Relaxed structures from a DFT study of interstitial O in a stack of amorphous Al2O3 between TaN(001) electrodes

They can include metastable forms and reference structures, such as a clean host or a free molecule. Learned potentials proposed many of the starting structures, and made any amorphous part.

A periodic cell (Al74N65O112Ta65), relaxed in r2SCAN:
316
Lattice="11.2093 0 0 0 11.2093 0 0.1236 -0.2526 26.5632" pbc="T T T"
N 4.38 1.827 -0.001
N 6.189 4.522 0.018
Ta 5.733 6.597 0.015
N 7.864 7.165 0.021
N 7.083 0.28 0.128
Ta 6.553 2.418 0.146
Ta 10.873 3.069 0.117
N 1.837 3.624 0.077
Ta 4.016 4.167 0.144
Ta 8.347 5.018 0.107
N 9.613 9.705 0.065
Ta 9.281 0.658 0.196
Ta 1.993 1.436 0.192
Ta 1.504 5.788 0.164
Ta 9.988 7.505 0.193
Ta 3.212 8.249 0.168
Ta 0.512 10.281 0.217
Ta 4.995 10.864 0.191
Ta 8.698 2.937 2.006
N 7.621 9.211 2.028
Ta 10.259 5.488 2.062
Ta 3.446 6.301 2.107
Ta 5.379 8.91 2.145
N 2.596 1.556 2.22
Ta 4.599 2.057 2.162
N 5.684 6.671 2.228
Ta 7.956 7.071 2.217
N 0.574 9.746 2.237
Ta 9.675 9.932 2.211
N 4.683 11.035 2.245
N 9.017 0.835 2.349
Ta 1.64 3.44 2.252
N 10.745 3.355 2.304
N 3.768 4.134 2.288
Ta 5.996 4.396 2.259
N 1.302 5.556 2.276
N 10.072 7.732 2.295
Ta 1.101 7.767 2.287
N 3.193 8.571 2.29
Ta 2.455 10.681 2.255
Ta 6.95 0.136 2.352
Ta 11.155 1.177 2.374
N 6.737 2.318 2.381
N 8.116 4.943 2.355
Ta 7.321 9.397 4.178
Ta 2.043 1.459 4.313
N 10.523 5.41 4.292
Ta 0.431 10.315 4.306
N 4.293 1.878 4.429
N 8.666 2.814 4.369
Ta 4.083 4.01 4.4
N 6.176 4.719 4.405
Ta 1.444 5.963 4.391
N 3.609 6.234 4.356
Ta 5.72 6.868 4.393
Ta 9.912 7.453 4.391
Ta 2.95 8.361 4.399
Ta 4.931 11.049 4.368
Ta 9.133 0.603 4.504
Ta 6.474 2.489 4.543
N 1.804 3.677 4.489
N 7.782 7.196 4.469
N 0.778 8.108 4.49
N 5.167 8.937 4.46
N 9.521 9.645 4.485
N 2.664 10.561 4.476
N 7.004 0.334 4.645
Ta 10.796 3.324 4.552
Ta 8.353 5.014 4.559
N 11.162 1.178 4.718
N 7.413 9.324 6.229
N 2.312 1.494 6.546
N 3.842 4.271 6.541
N 1.188 5.739 6.512
N 5.581 6.657 6.511
N 3.304 8.525 6.486
Ta 8.688 2.994 6.625
N 10.863 3.128 6.633
Ta 6.011 4.392 6.594
Ta 10.263 5.316 6.55
Ta 3.31 6.368 6.596
N 10.046 7.551 6.638
Ta 1.062 7.984 6.643
N 0.384 10.065 6.558
Ta 4.415 2.09 6.722
N 6.642 2.218 6.657
N 8.039 5.089 6.689
Ta 7.813 7.269 6.7
N 4.785 11.058 6.659
N 9.151 0.741 6.771
Ta 1.78 3.622 6.768
Ta 5.412 8.901 6.78
Ta 9.418 9.701 6.812
Ta 2.558 10.533 6.822
Ta 7.003 0.091 6.934
Ta 0.201 1.005 6.945
Ta 1.443 5.814 8.627
Ta 5.721 6.864 8.591
Ta 10.929 3.331 8.723
Ta 3.919 4.147 8.738
Ta 3.072 8.502 8.664
Ta 6.409 2.456 8.764
N 8.625 2.981 8.841
N 6.049 4.645 8.794
Ta 8.123 5.285 8.763
N 3.557 6.346 8.763
Ta 9.714 7.669 8.8
Ta 0.53 10.27 8.796
Ta 8.998 0.573 8.922
Ta 2.09 1.701 8.891
N 10.388 5.464 8.87
N 0.889 7.993 8.923
Ta 4.937 11.05 8.88
N 4.294 1.961 8.971
N 1.805 3.783 9.021
N 5.174 8.901 9.021
Ta 7.349 9.384 9.022
N 9.595 9.787 9.102
N 2.676 10.698 9.12
N 6.951 0.351 9.185
N 11.135 1.173 9.175
N 7.578 7.174 9.601
Al 8.536 3.013 10.844
O 10.651 3.434 10.841
O 1.194 5.913 10.833
O 9.191 1.275 10.933
O 6.613 2.767 10.855
O 3.895 4.44 10.92
O 8.553 4.91 10.906
Al 10.51 5.372 10.919
O 10.248 7.357 10.882
Al 0.901 7.901 10.867
O 2.925 8.48 10.923
O 1.682 1.735 11.016
O 0.854 9.879 11.033
Al 2.771 10.392 11.009
O 4.605 10.846 11.004
Al 11.035 1.599 11.098
O 7.505 9.321 11.18
Al 7.246 7.593 11.273
Al 5.232 3.546 11.698
Al 2.492 5.1 11.832
O 5.657 7.638 12.077
Al 3.94 7.794 12.25
Al 5.303 0.55 12.316
O 4.364 2.108 12.386
O 2.63 0.005 12.612
O 7.114 0.348 12.644
Al 2.513 1.917 12.58
O 11.097 0.64 12.715
O 8.573 3.163 12.683
O 10.253 5.645 12.721
O 8.005 6.912 12.747
O 0.639 7.977 12.702
Al 0.209 10.027 12.744
Al 8.084 10.029 12.66
Al 8.584 5.015 12.795
O 2.892 6.504 12.849
Al 10.029 7.493 12.83
O 9.737 9.409 12.787
O 1.999 3.795 12.918
O 5.901 4.551 12.946
Al 8.026 1.684 13.376
O 3.383 8.829 13.591
Al 6.523 7.598 13.668
Al 1.946 7.808 13.892
O 4.887 0.036 14.019
O 7.494 9.046 14.137
Al 3.239 10.497 14.095
O 1.738 1.752 14.298
Al 11.039 1.268 14.366
O 6.698 2.268 14.444
Al 6.564 4.029 14.417
O 1.067 9.72 14.402
O 9.109 0.781 14.468
O 8.096 4.915 14.52
Al 1.275 3.792 14.578
O 5.248 7.258 14.67
O 10.812 2.972 14.779
O 9.947 7.559 14.752
Al 5.639 1.088 15.215
O 1.58 7.157 15.481
Al 8.495 8.305 15.464
Al 11.07 6.525 15.733
O 2.835 11.032 15.741
Al 2.663 1.669 15.921
O 2.478 3.511 15.871
Al 8.596 0.155 16.02
O 11.251 0.471 15.98
O 4.456 2.092 16.038
O 6.077 4.666 16.049
Al 10.204 4.001 16.07
Al 5.436 6.459 16.14
Al 1.222 10.352 16.067
O 3.869 5.614 16.18
O 7.451 7.004 16.153
O 6.788 0.205 16.26
Al 7.904 5.234 16.31
Al 4.12 3.893 16.524
O 8.485 3.525 16.609
O 9.658 5.652 16.65
O 8.843 9.693 16.568
Al 2.489 6.351 16.816
O 9.273 1.089 17.373
O 1.81 1.495 17.509
Al 11.162 1.517 17.487
O 11.168 7.267 17.478
O 10.963 3.31 17.559
O 0.969 9.752 17.735
O 5.468 7.089 17.778
Al 8.222 2.394 17.885
O 2.91 7.686 17.904
Al 6.201 0.164 17.977
O 6.523 1.964 18.128
O 1.894 5.334 18.169
O 4.185 3.84 18.289
Al 9.703 6.519 18.276
O 4.883 10.364 18.347
Al 1.252 8.084 18.355
Al 8.751 9.662 18.393
O 8.001 5.595 18.534
O 8.58 7.929 18.505
Al 7.005 7.141 18.607
Al 0.526 4.397 18.71
O 7.501 10.779 19.029
Al 2.369 1.568 19.205
Al 5.414 2.862 19.18
Al 4.359 7.547 19.187
O 11.192 1.082 19.272
O 4.151 1.599 19.446
O 10.129 9.799 19.393
Al 0.535 10.546 19.35
O 8.813 2.891 19.486
O 1.72 3.269 19.538
Al 3.043 4.683 19.503
O 10.602 5.555 19.525
O 2.286 11.007 19.601
Al 3.937 10.353 19.774
O 6.288 4.246 19.878
Al 8.018 4.455 19.934
O 4.11 5.987 19.989
O 6.166 7.85 19.968
O 1.083 7.764 20.058
O 3.498 8.719 20.315
Al 9.938 1.796 20.432
Al 7.4 0.045 20.895
O 6.348 1.737 20.927
O 9.167 0.386 21.096
O 4.018 3.674 21.115
Al 5.258 5.083 21.08
O 1.618 5.159 21.062
Al 0.129 6.512 21.074
Al 4.373 1.61 21.234
Al 9.82 9.666 21.197
O 0.567 10.108 21.154
O 4.662 -0.202 21.271
O 2.347 1.62 21.288
O 10.836 3.021 21.335
O 7.882 9.469 21.337
Al 1.431 3.297 21.36
Al 1.994 8.662 21.397
O 8.407 4.968 21.512
O 10.167 7.845 21.522
Al 6.762 8.014 21.689
Al 1.623 0.127 21.941
O 5.906 6.405 22.021
Al 9.613 4.027 22.394
O 10.866 5.35 22.627
O 1.464 7.383 22.583
O 2.619 10.043 22.629
O 6.843 0.083 22.737
Al 6.655 2.336 22.741
O 8.522 2.605 22.707
O 6.041 4.099 22.702
O 5.384 8.667 22.757
O 4.701 1.949 22.939
Al 1.874 5.507 22.888
O 7.951 7.246 22.874
Al 5.233 10.4 22.854
O 0.459 0.869 23.021
O 3.667 5.636 23.022
O 1.949 3.547 23.067
Al 4.192 3.864 23.095
O 9.796 9.768 23.125
Al 7.202 5.619 23.224
Al 9.502 7.906 23.177
Al 4.723 7.087 23.485
Al 8.183 10.528 23.621
Al 1.087 2.232 24.076
O 8.719 4.849 24.22
Al 10.868 10.971 24.177
O 10.765 3.185 24.398
O 4.547 10.874 24.433
O 9.174 0.536 24.483
Al 8.722 2.346 24.472
Al 10.624 5.297 24.478
O 5.957 6.304 24.532
O 10.468 7.256 24.508
Al 1.193 7.705 24.494
O 3.166 8.145 24.524
Al 2.825 10.025 24.495
O 2.5 1.218 24.612
O 6.872 2.131 24.56
O 1.305 5.792 24.581
O 7.608 9.27 24.602
O 0.924 9.64 24.582
Al 4.267 1.601 24.674
O 4.136 3.436 24.765
N 0.162 0.762 25.77
N 8.835 2.578 26.325
N 10.646 5.085 26.381
N 3.728 5.943 26.404
N 1.131 7.739 26.518
N 5.387 8.475 26.456
Ta 7.432 9.083 26.515
N 2.859 10.246 26.498
